Relaxed structures: amorphous SiO2/HfO2 with an oxide layer of 75% Zr and 25% Cs

Each slab has the added oxide between SiO2 below and HfO2 above. Learned potentials melted, quenched and relaxed it. DFT then relaxed only its middle, for up to 12 steps.

A slab (Cs2Hf24O109Si24Zr6), relaxed in r2SCAN:
165
Lattice="10.5 0 0 0 10.5 0 0 0 30" pbc="T T F"
O 8.393 4.509 5.376
O 8.244 7.063 5.366
O 7.973 9.884 5.45
O 0.347 5.81 5.587
O 7.394 2.097 5.718
O 5.726 4.216 5.851
O 3.001 4.612 5.88
Si 9.213 5.822 5.902
O 9.852 1.128 6.054
Si 8.248 0.815 6.226
Si 7.237 3.66 6.154
Si 8.273 8.459 6.207
O 0.649 3.451 6.297
Si 1.443 4.853 6.39
O 4.195 2.248 6.487
Si 4.308 3.884 6.574
O 9.821 8.393 6.644
Si 0.405 1.994 6.934
O 1.873 1.411 7.185
O 9.158 5.789 7.529
O 1.326 9.439 7.454
Si 3.43 1.327 7.574
O 7.431 8.527 7.622
O 3.8 10.243 7.679
O 7.784 0.582 7.78
O 7.485 3.846 7.767
O 1.698 5.361 7.921
Si 0.031 8.687 8.046
O 4.382 4.26 8.178
O 3.086 7.684 8.241
O 10.147 2.132 8.329
Si 2.68 9.255 8.302
Si 8.338 4.94 8.625
Si 7.905 9.722 8.661
Si 1.965 6.646 8.86
O 0.535 7.417 8.917
O 3.798 1.893 9.046
O 9.495 9.501 8.991
Si 4.643 3.195 9.445
O 9.385 4.232 9.626
O 7.422 5.822 9.682
Si 9.794 2.677 9.803
O 6.91 10.334 9.756
O 2.467 9.564 9.873
O 6.057 2.527 9.98
O 2.434 6.12 10.299
O 8.535 1.859 10.416
Si 7.016 1.299 10.492
O 4.033 3.973 10.705
O 5.05 6.393 10.702
O 0.58 2.733 10.776
O 7.016 8.203 10.758
Si 6.662 6.621 10.943
Si 3.746 5.534 11.061
Si 2.213 9.764 11.458
O 2.254 0.884 11.676
O 6.607 0.586 11.908
Si 7.096 9.42 11.943
O 0.841 9.1 11.967
Si 1.1 1.942 12.106
O 8.658 9.538 12.256
O 3.372 9.11 12.405
Cs 10.164 6.034 12.45
O 6.997 6.201 12.477
O 3.307 5.454 12.589
O 10.345 1.249 12.769
O 6.293 8.777 13.145
O 1.824 2.973 13.153
Cs 4.961 2.428 13.486
Zr 10.166 9.85 13.466
Si 3.005 8.789 13.976
Si 3.214 5.92 14.132
O 2.34 7.293 14.131
Zr 6.34 7.177 14.334
O 1.856 9.886 14.417
Si 1.581 3.402 14.714
O 4.711 6.057 14.659
O 4.371 8.726 14.818
O 10.495 3.657 14.926
O 2.397 4.783 14.94
O 9.414 8.544 14.907
O 10.158 0.613 15.236
O 7.479 2.308 15.343
O 7.35 5.886 15.565
O 2.145 2.287 15.771
Hf 9.37 2.365 15.898
O 6.758 8.682 15.884
O 5.156 0.898 16.035
Hf 1.471 0.361 16.22
Hf 8.609 8.926 16.625
Zr 4.948 9.427 16.662
O 2.811 9.359 16.795
Zr 6.501 1.885 17.008
O 8.084 0.424 17.397
O 8.558 3.568 17.406
Zr 7.405 5.225 17.399
O 0.142 9.698 17.436
O 0.178 1.764 17.45
O 8.361 7.266 17.766
O 5.886 3.756 17.903
O 5.357 8.203 18.193
O 2.446 0.713 18.296
O 0.518 4.231 18.349
O 2.961 7.202 18.409
O 5.51 0.424 18.453
Zr 1.875 2.69 18.514
Hf 1.808 8.893 18.525
O 3.124 4.383 18.578
O 0.409 7.418 18.765
Hf 9.941 0.557 18.967
Hf 1.641 5.82 19.095
O 8.188 5.255 19.308
O 8.434 1.83 19.588
O 8.581 9.468 19.614
Hf 9.473 3.73 19.656
Hf 4.728 3.932 19.739
Hf 9.051 7.082 19.745
Hf 7.072 0.269 19.825
Hf 4.428 7.6 19.834
Hf 4.036 0.585 19.897
O 0.521 2.184 20.018
O 3.237 2.4 20.046
O 3.184 9.274 20.014
O 0.682 9.892 20.032
O 5.38 5.8 20.123
O 5.739 2.112 20.277
O 10.457 5.518 20.417
O 5.745 9.439 20.608
O 2.508 6.291 20.782
O 7.744 6.825 21.328
O 10.061 7.729 21.532
O 9.486 3.509 21.722
O 4.409 4.053 21.88
O 4.426 0.674 22.04
O 7.039 0.672 21.989
O 9.746 0.776 22.017
O 6.937 4.119 21.998
O 4.476 7.523 22.004
Hf 0.334 9.583 21.954
O 1.654 4.146 22.223
Hf 0.985 6.142 22.205
Hf 5.916 2.4 22.375
Hf 6.022 5.933 22.405
O 1.726 0.487 22.547
Hf 0.584 2.344 22.482
Hf 5.823 9.613 22.718
O 1.748 8.091 22.753
Hf 8.597 7.355 23.077
O 6.622 7.881 23.207
Hf 8.508 4.047 23.401
O 9.901 5.779 23.413
Hf 3.202 4.149 23.525
O 9.336 9.254 23.516
Hf 8.376 0.733 23.554
Hf 3.302 0.869 23.686
Hf 3.442 7.496 23.662
O 4.549 2.47 23.916
O 7.27 2.486 23.884
O 7.471 5.721 23.903
O 4.627 5.761 23.924
O 9.745 2.403 24.035
O 2.173 5.904 23.966
O 2.071 2.479 24.088
O 4.003 9.45 24.111
O 6.76 10.29 24.293

A slab (Cs2Hf24O109Si24Zr6), relaxed in r2SCAN:
165
Lattice="10.5 0 0 0 10.5 0 0 0 29" pbc="T T F"
O 4.413 2.258 5.035
O 3.94 5.146 5.086
O 2.058 3.404 5.224
O 4.41 7.723 5.34
O 5.436 10.142 5.427
O 2.868 0.084 5.496
O 1.858 6.798 5.495
O 9.622 7.086 5.544
Si 3.628 3.621 5.569
O 0.536 1.276 5.733
O 7.02 7.79 5.701
Si 4.308 0.776 5.784
Si 3.434 6.524 5.822
O 0.703 9.109 5.914
Si 5.616 8.594 5.991
O 10.113 3.799 6.065
Si 0.883 2.815 6.154
O 7.891 5.193 6.174
Si 0.564 7.515 6.172
Si 1.424 10.497 6.233
Si 8.194 6.815 6.295
Si 8.693 3.921 6.838
O 8.135 2.381 6.886
O 3.928 3.719 7.158
O 4.317 1.161 7.376
O 3.536 6.479 7.431
O 5.439 8.671 7.607
O 1.507 2.741 7.67
O 0.491 7.145 7.768
O 1.609 0.13 7.855
O 6.822 0.281 7.904
O 8.406 7.182 7.876
Si 4.563 2.6 8.113
Si 7.302 1.797 8.17
O 6.127 2.892 8.211
O 8.848 4.271 8.399
Si 1.221 1.483 8.657
Si 9.74 7.282 8.814
Si 6.03 9.64 8.758
O 10.11 1.427 8.874
Si 3.822 6.479 9.017
O 5.41 6.458 9.547
O 4.041 2.533 9.616
O 9.707 8.672 9.638
O 7.74 1.907 9.701
O 3.184 5.132 9.692
O 4.846 10.144 9.728
O 3.083 7.711 9.754
O 7.197 9.146 9.816
Si 8.983 4.66 9.941
O 9.841 6.046 9.905
O 1.708 1.65 10.177
Si 9.249 1.776 10.191
O 7.524 5.041 10.489
Si 8.599 9.334 10.629
O 9.608 3.312 10.713
Si 3.087 2.166 10.844
Si 6.161 5.797 10.855
O 9.146 0.366 11.051
Si 3.501 4.929 11.279
Si 2.795 7.841 11.376
Si 4.699 10.208 11.356
O 5.106 4.736 11.488
O 3.638 0.924 11.693
O 2.833 3.506 11.737
O 1.432 8.379 11.856
O 4.075 8.813 11.903
O 6.087 0.121 12.044
O 3.1 6.307 12.034
O 6.516 6.867 12.044
O 8.533 8.536 12.046
O 7.357 3.364 12.828
Si 7.678 7.518 12.98
Cs 0.592 10.448 13.21
Zr 6.631 1.592 13.332
O 8.557 6.343 13.746
O 8.238 0.866 14.223
O 4.855 1.627 14.22
O 7.114 8.255 14.334
Zr 7.975 4.383 14.4
Cs 4.059 8.107 14.821
O 9.461 3.411 15.177
O 6.811 2.936 15.39
Zr 8.178 7.442 15.866
O 10.457 0.853 15.991
Zr 8.464 1.689 15.98
O 7.178 5.577 16.01
O 9.902 8.439 16.041
Zr 4.971 1.979 16.122
O 3.172 0.667 16.236
Zr 1.658 1.948 16.319
O 3.171 3.413 16.26
O 6.581 0.627 16.394
O 7.673 8.473 17.504
Hf 10.383 9.731 17.452
O 5.259 3.516 17.697
O 1.702 8.763 17.712
O 1.083 3.288 17.768
O 8.546 3.437 17.805
O 8.637 0.594 17.934
Hf 3.288 4.703 17.941
O 1.496 5.855 17.927
O 4.889 6.017 17.88
O 8.685 6.108 17.921
O 4.889 8.92 17.876
O 1.431 0.776 18.038
Hf 6.807 4.858 18.023
O 4.853 0.969 18.137
Hf 6.588 10.12 18.175
Hf 3.211 10.098 18.314
Hf 10.211 4.769 18.371
O 10.079 8.587 19.142
O 3.228 3.362 19.4
Hf 1.511 7.403 19.355
Hf 4.925 7.462 19.408
Hf 8.362 7.529 19.429
Hf 8.539 2.121 19.464
Hf 5.088 2.385 19.529
Hf 1.355 2.148 19.555
O 6.819 3.44 19.652
O 6.733 6.098 19.735
O 3.192 8.608 19.735
O 6.681 8.66 19.771
O 6.758 0.9 19.854
O 10.176 3.453 19.857
O 3.207 6.098 19.851
O 10.277 6.137 19.926
O 3.105 0.852 19.962
O 10.226 0.932 19.983
O 1.461 2.021 21.572
O 4.963 2.019 21.569
O 8.463 2.018 21.57
O 1.462 7.271 21.579
O 4.961 7.269 21.574
O 8.467 7.268 21.577
O 1.464 4.745 21.772
O 4.963 4.745 21.77
O 8.466 4.743 21.769
O 1.464 9.994 21.769
O 4.965 9.993 21.766
O 8.468 9.992 21.769
Hf 3.215 0.608 22.054
Hf 6.717 0.606 22.054
Hf 10.216 0.608 22.056
Hf 3.214 5.86 22.062
Hf 6.715 5.857 22.06
Hf 10.214 5.859 22.063
Hf 1.463 3.272 23.158
Hf 4.963 3.269 23.155
Hf 8.464 3.269 23.156
Hf 1.464 8.524 23.162
Hf 4.965 8.522 23.158
Hf 8.466 8.521 23.16
O 3.216 1.977 23.525
O 6.714 1.977 23.523
O 10.211 1.976 23.528
O 3.22 7.228 23.534
O 6.712 7.229 23.529
O 10.212 7.226 23.538
O 3.213 4.418 23.585
O 6.714 4.418 23.583
O 10.214 4.417 23.585
O 3.214 9.67 23.582
O 6.716 9.67 23.581
O 10.217 9.668 23.585

A slab (Cs2Hf24O109Si24Zr6), relaxed in r2SCAN:
165
Lattice="10.5 0 0 0 10.5 0 0 0 30" pbc="T T F"
O 0.461 9.756 5.4
O 0.655 1.933 5.505
O 9.621 7.134 5.595
O 3.019 0.403 5.832
O 9.746 4.379 5.899
Si 1.363 0.512 6.009
Si 9.87 8.713 6.093
O 8.379 9.39 6.083
Si 10.28 2.947 6.49
Si 9.252 5.818 6.543
O 5.738 10.232 6.512
O 7.651 5.815 6.948
Si 4.124 10.233 6.89
O 8.962 2.128 7.028
O 4.944 6.432 7.026
O 3.642 8.702 6.951
Si 7.14 9.61 7.14
O 2.16 6.698 7.489
O 0.056 8.493 7.546
O 1.25 0.537 7.625
Si 6.43 6.566 7.741
Si 3.674 7.267 7.661
O 0.745 3.134 7.805
O 6.796 8.162 7.804
O 10.139 5.967 7.899
Si 0.728 7.141 8.142
O 7.773 0.113 8.254
O 4.055 0.388 8.383
Si 8.644 1.46 8.48
Si 0.999 1.764 8.662
O 7.768 2.662 9.116
O 10.038 1.334 9.325
O 6.143 5.999 9.262
O 3.961 7.389 9.256
O 2.256 1.857 9.662
O 1.119 7.07 9.676
Si 3.485 0.781 9.854
Si 4.877 6.538 10.331
Si 7.537 3.22 10.605
O 2.841 10.003 10.604
O 0.27 9.238 10.716
O 4.688 1.327 10.781
O 5.979 3.648 10.933
Cs 7.957 9.476 10.86
O 8.599 4.339 11.018
Si 0.482 7.614 11.021
O 3.891 5.585 11.241
O 9.682 6.753 11.32
O 5.538 7.541 11.434
O 7.349 1.802 11.464
Si 1.634 9.611 11.598
Si 5.738 2.183 11.671
Si 8.836 5.579 12.06
O 1.681 7.957 12.102
O 1.462 5.124 12.504
O 7.432 6.212 12.46
Si 3.098 5.136 12.652
O 3.496 3.562 12.913
Si 6.297 7.304 12.893
O 1.431 10.342 12.962
O 5.537 2.14 13.249
O 6.887 8.781 13.281
O 9.569 5.021 13.362
O 9.446 8.645 13.496
Si 0.606 5.284 13.931
O 3.275 5.986 13.992
Si 4.212 2.66 14.057
O 5.589 6.758 14.168
Zr 0.854 8.736 14.251
Si 8.129 9.009 14.343
O 0.647 6.763 14.545
O 3.496 1.294 14.558
O 8.244 0.081 14.783
O 0.85 4.165 15.058
O 2.736 8.783 15.135
O 4.586 3.499 15.378
Cs 7.426 4.529 15.514
Zr 4.026 7.114 15.534
O 0.257 10.076 15.574
O 7.879 8.143 15.684
Si 9.421 0.453 15.875
O 9.681 2.043 15.892
Zr 3.481 10.474 16.007
O 5.006 9.057 16.053
Zr 0.494 3.241 16.802
O 5.626 6.552 16.898
O 2.732 6.682 17.005
O 2.181 1.382 17.077
Zr 3.918 2.911 17.214
Zr 6.55 8.452 17.185
O 8.93 0.013 17.334
O 4.826 1 17.255
O 2.247 4.022 17.513
O 10.264 4.765 17.949
O 4.772 4.165 18.417
Hf 1.869 5.82 18.506
O 0.076 2.127 18.747
O 6.92 9.925 18.745
O 7.332 4.765 18.828
O 7.527 7.304 18.757
O 5.134 8.115 18.773
Hf 5.589 6.014 18.953
O 0.242 7.067 18.952
Hf 1.881 0.894 19.106
O 7.151 1.892 19.061
Hf 8.832 0.634 19.19
O 3.621 2.124 19.24
Hf 8.996 5.897 19.183
O 3.315 9.995 19.281
Hf 5.331 0.727 19.359
O 0.428 10.063 19.365
O 3.596 6.158 19.592
O 1.841 4.399 20.196
Hf 7.23 3.394 20.42
Hf 3.872 8.309 20.365
Hf 7.041 8.596 20.413
Hf 0.208 3.233 20.502
Hf 3.878 3.749 20.475
Hf 0.08 8.44 20.457
O 9.115 4.493 20.601
O 8.776 9.669 20.555
O 5.616 4.651 20.745
O 5.412 9.815 20.818
O 1.698 1.799 20.927
O 8.988 1.961 20.899
O 5.451 2.119 20.913
O 8.945 7.163 20.891
O 1.945 7.738 20.886
O 5.604 7.171 20.956
O 0.209 3.164 22.571
O 3.706 3.166 22.568
O 7.207 3.167 22.569
O 0.211 8.417 22.565
O 3.709 8.416 22.566
O 7.211 8.417 22.565
O 0.208 0.637 22.765
O 3.708 0.639 22.761
O 7.21 0.641 22.763
O 0.205 5.889 22.765
O 3.709 5.889 22.764
O 7.206 5.889 22.763
Hf 1.957 7.003 23.049
Hf 5.458 7.004 23.05
Hf 1.958 1.753 23.053
Hf 5.459 1.753 23.05
Hf 8.96 1.754 23.054
Hf 8.956 7.003 23.051
Hf 0.207 4.417 24.155
Hf 3.707 4.416 24.153
Hf 7.205 4.417 24.153
Hf 0.208 9.664 24.152
Hf 3.708 9.667 24.151
Hf 7.209 9.667 24.151
O 1.958 3.121 24.526
O 5.457 3.12 24.523
O 8.959 3.122 24.526
O 1.957 8.371 24.52
O 5.46 8.373 24.521
O 8.958 8.372 24.522
O 1.959 0.312 24.578
O 5.457 0.313 24.575
O 8.957 0.313 24.58
O 1.957 5.562 24.576
O 5.457 5.563 24.578
O 8.954 5.562 24.579

A slab (Cs2Hf24O109Si24Zr6), relaxed in r2SCAN:
165
Lattice="10.5 0 0 0 10.5 0 0 0 30" pbc="T T F"
O 3.448 8.718 5.371
O 0.634 7.739 5.525
O 6.03 9.548 5.5
O 8.596 8.468 5.859
O 4.009 0.845 5.967
O 7.993 0.663 6.132
Si 2.166 7.961 6.096
Si 4.506 9.771 6.082
O 9.42 3.087 6.25
O 9.349 5.873 6.342
O 2.666 6.396 6.323
Si 7.485 9.611 6.273
O 3.148 3.468 6.434
Si 9.773 7.464 6.415
O 10.472 0.589 6.516
Si 9.185 1.55 6.81
Si 3.411 1.947 7.029
Si 2.521 4.906 7.031
Si 9.834 4.478 7.056
O 0.948 4.583 7.205
O 1.863 9.152 7.211
Si 1.078 0.036 7.572
O 2.069 1.305 7.688
O 4.611 9.432 7.679
O 7.209 9.273 7.836
O 10.144 7.732 7.992
O 4.399 2.02 8.327
O 8.902 1.745 8.41
O 3.348 5.159 8.388
O 9.188 4.302 8.544
Si 5.838 8.989 8.634
O 0.243 10.16 8.912
O 5.655 7.423 9.023
Si 0.091 8.536 9.341
Si 8.729 3.017 9.359
O 7.209 3.18 9.774
Si 2.51 4.862 9.797
Si 4.04 2.271 9.911
O 0.899 4.82 9.933
O 1.273 7.694 10.034
O 3.283 8.918 10.01
O 5.711 9.904 10.014
O 2.887 3.355 10.17
O 3.47 0.884 10.416
O 9.331 8.458 10.377
O 5.793 5.261 10.596
Si 5.782 6.895 10.598
O 9.611 3.082 10.718
Si 4.221 10.002 10.717
O 9.15 5.754 10.895
O 2.885 5.967 10.871
Si 2.773 7.624 10.893
O 5.167 2.723 11.005
Si 6.371 3.812 10.995
Si 10.27 4.574 11.039
O 7.175 7.396 11.284
Si 8.796 7.278 11.372
O 4.57 7.466 11.459
Cs 7.901 0.147 12.263
O 4.217 9.97 12.347
O 7.159 3.844 12.412
O 2.27 8.128 12.39
O 0.025 4.451 12.64
O 9.347 7.527 12.851
Si 3.002 9.303 13.211
Cs 3.761 5.023 13.542
Zr 8.772 4.148 13.617
O 1.854 10.463 13.563
O 3.615 8.778 14.59
O 8.959 2.488 14.69
O 3.231 1.99 14.8
O 8.568 5.661 14.765
O 8.729 9.351 14.81
Si 1.999 0.902 14.854
Zr 9.513 7.455 14.895
O 0.855 1.966 15.422
O 0.872 7.029 15.594
Si 9.816 2.206 16.054
O 6.006 9.242 16.146
O 2.333 0.117 16.232
Zr 4.066 9.336 16.412
O 6.97 1.389 16.477
O 2.337 4.408 16.488
Zr 7.862 9.85 16.475
Zr 2.868 2.536 16.709
O 9.511 0.834 16.908
O 4.833 3.342 16.908
O 9.825 3.563 16.938
O 8.895 7.872 16.884
Hf 1.979 6.256 17
O 3.628 7.473 17.135
O 4.512 0.851 17.234
Si 5.729 1.988 17.208
O 0.629 6.219 18.534
O 8.226 9.602 18.62
O 0.57 2.225 18.837
O 8.554 5.765 18.825
Hf 9.471 7.662 18.781
O 3.108 9.392 18.823
O 5.828 2.228 18.868
O 8.475 2.318 18.927
O 3.22 2.365 18.853
Zr 9.582 3.988 18.928
O 3.123 5.722 18.856
O 0.292 9.315 18.892
O 5.643 5.82 18.959
O 5.542 9.289 18.95
Hf 9.659 0.62 19.1
Hf 4.352 7.536 19.218
Hf 4.297 0.488 19.345
Hf 4.407 4.131 19.258
Hf 1.769 2.356 20.418
Hf 7.119 5.849 20.359
Hf 1.687 5.87 20.4
O 8.145 7.678 20.37
Hf 1.662 9.302 20.372
Hf 7.006 9.369 20.372
Hf 7.151 2.32 20.475
O 8.153 4.087 20.629
O 2.9 7.573 20.598
O 8.198 0.546 20.667
O 2.849 0.589 20.703
O 2.931 4.091 20.678
O 0.38 4.166 20.661
O 0.365 0.585 20.837
O 5.631 3.993 20.833
O 0.375 7.527 20.823
O 5.636 0.591 20.869
O 5.653 7.57 20.864
O 1.515 2.337 22.514
O 6.765 2.326 22.515
O 1.518 5.825 22.509
O 6.767 5.829 22.512
O 1.517 9.328 22.513
O 6.768 9.322 22.514
O 4.24 2.326 22.707
O 9.488 2.331 22.705
O 4.242 5.826 22.705
O 9.491 5.829 22.702
O 4.241 9.325 22.705
O 9.493 9.331 22.707
Hf 0.105 0.582 22.997
Hf 5.356 0.575 22.998
Hf 0.108 4.08 22.995
Hf 5.357 4.077 22.997
Hf 0.108 7.577 22.993
Hf 5.36 7.575 22.998
Hf 2.771 2.328 24.096
Hf 8.022 2.328 24.098
Hf 2.772 5.825 24.093
Hf 8.025 5.826 24.095
Hf 2.773 9.325 24.095
Hf 8.023 9.326 24.096
O 1.479 0.583 24.467
O 3.919 0.574 24.52
O 6.728 0.577 24.468
O 9.169 0.579 24.523
O 1.48 4.083 24.471
O 3.922 4.076 24.521
O 6.731 4.08 24.468
O 9.172 4.078 24.521
O 1.481 7.577 24.465
O 3.921 7.575 24.521
O 6.732 7.578 24.471
O 9.173 7.576 24.517

A slab (Cs2Hf24O109Si24Zr6), relaxed in r2SCAN:
165
Lattice="10.5 0 0 0 10.5 0 0 0 29" pbc="T T F"
O 6.463 9.793 5.014
O 0.962 0.732 5.067
O 8.982 10.395 5.074
O 3.79 0.089 5.295
O 9.45 2.54 5.315
O 8.366 7.775 5.252
O 7.145 3.904 5.394
O 9.337 5.275 5.625
Si 7.912 9.303 5.593
Si 9.97 1.032 5.675
O 4.889 5.607 5.698
O 4.597 8.189 5.742
Si 2.286 0.317 5.931
O 4.737 3.018 5.938
Si 5.062 9.721 5.852
Si 8.681 3.822 5.962
Si 5.747 4.28 6.129
Si 9.066 6.73 6.306
Si 4.341 6.861 6.603
O 0.046 7.358 6.636
O 1.889 9.407 6.643
O 2.49 1.681 6.805
O 2.732 6.909 6.948
Si 3.699 2.698 7.127
Si 1.471 7.931 7.2
O 7.829 9.237 7.226
O 9.979 0.842 7.291
O 5.452 10.163 7.391
O 8.748 3.639 7.582
O 8.011 6.479 7.566
O 3.157 4.156 7.668
O 6.177 4.528 7.68
O 5.326 6.929 7.912
O 4.516 2.015 8.346
O 0.675 4.201 8.306
Si 6.609 5.971 8.287
Si 6.807 9.943 8.281
O 7.756 0.686 8.779
Si 9.384 0.766 8.797
O 1.303 8.16 8.779
Si 9.738 3.7 8.853
Si 2.147 4.211 8.916
O 9.776 2.197 9.503
O 6.275 9.258 9.649
O 10.042 10.008 9.619
O 2.45 2.835 9.746
Si 4.048 2.42 9.841
O 2.351 5.457 9.9
O 6.835 6.06 9.865
O 9.372 4.798 9.977
Si 0.469 8.706 10.035
O 4.874 3.745 10.294
O 10.083 7.424 10.539
O 4.127 1.283 10.96
Si 9.789 5.917 11.091
O 1.502 9.185 11.182
Si 5.75 9.2 11.204
O 4.152 8.99 11.383
Si 2.251 5.535 11.527
Si 6.9 6.356 11.456
O 6.545 7.9 11.802
Si 4.881 4.116 11.894
O 0.632 5.333 11.866
O 6.123 0.079 12
O 8.428 6.06 11.983
O 2.71 6.971 11.958
Si 2.742 8.575 12.113
Cs 1.012 1.659 12.201
O 3.282 4.455 12.197
O 5.828 5.387 12.175
Si 4.993 1.227 12.386
O 5.498 2.786 12.578
O 4.12 0.88 13.636
O 2.479 8.939 13.624
O 8.733 0.715 14.73
Cs 8.191 8.322 14.714
O 1.597 0.858 14.83
O 2.621 3.425 15.023
O 7.783 3.214 15.095
O 2.167 6.662 15.441
Zr 3.429 1.604 15.467
Zr 2.122 8.692 15.647
Zr 10.371 1.031 15.724
Zr 1.399 4.833 15.684
O 9.993 5.754 15.838
O 6.206 10.13 15.833
Zr 7.136 1.376 15.92
O 6.608 6.083 15.869
O 5.288 2.412 15.957
O 0.074 3.036 16.127
Zr 8.118 4.786 16.063
O 0.259 9.512 16.14
O 3.504 9.938 16.355
O 8.75 1.292 17.47
O 3.408 1.759 17.605
O 6.702 4.272 17.622
Hf 5.566 6.261 17.585
O 6.603 8.085 17.612
Hf 5.306 9.622 17.599
O 1.325 4.684 17.719
O 4.112 7.77 17.679
O 4.116 4.703 17.821
O 1.39 7.987 17.758
O 0.802 1.023 17.896
O 6.191 1.086 17.907
O 9.286 7.991 17.933
O 9.205 4.605 17.957
Hf 5.151 2.885 18.055
Hf 0.018 2.924 18.198
Hf 0.001 6.351 18.21
Hf 0.105 9.591 18.245
Hf 7.713 1.036 19.341
Hf 2.547 1.091 19.314
O 6.723 6.24 19.301
Hf 2.837 8.012 19.294
Hf 7.786 8.063 19.31
Hf 7.785 4.478 19.427
Hf 2.753 4.67 19.364
O 1.491 2.913 19.547
O 6.704 9.761 19.454
O 3.998 9.908 19.457
O 6.646 2.807 19.645
O 1.476 6.325 19.599
O 1.535 9.744 19.611
O 9.228 9.916 19.731
O 3.99 2.84 19.811
O 9.214 2.763 19.773
O 9.251 6.295 19.832
O 3.989 6.329 19.867
O 8.108 1.087 21.447
O 8.109 4.582 21.447
O 8.111 8.08 21.445
O 2.855 1.081 21.461
O 2.856 4.57 21.468
O 2.858 8.069 21.461
O 5.379 1.083 21.645
O 5.382 8.079 21.641
O 0.133 1.083 21.657
O 0.134 4.581 21.66
O 5.381 4.58 21.65
O 0.137 8.083 21.652
Hf 4.261 2.83 21.947
Hf 9.518 2.833 21.939
Hf 4.264 6.329 21.946
Hf 9.519 6.333 21.935
Hf 4.266 9.829 21.938
Hf 9.521 9.832 21.936
Hf 1.601 1.079 23.048
Hf 6.849 1.083 23.03
Hf 6.853 4.583 23.032
Hf 1.601 8.078 23.046
Hf 6.852 8.082 23.027
Hf 1.599 4.577 23.052
O 2.892 2.823 23.425
O 8.14 2.836 23.404
O 2.891 6.327 23.42
O 8.141 6.336 23.399
O 2.893 9.824 23.409
O 8.14 9.833 23.397
O 0.449 2.83 23.476
O 5.701 2.832 23.466
O 0.448 6.333 23.472
O 5.701 6.336 23.466
O 0.45 9.83 23.473
O 5.701 9.832 23.46
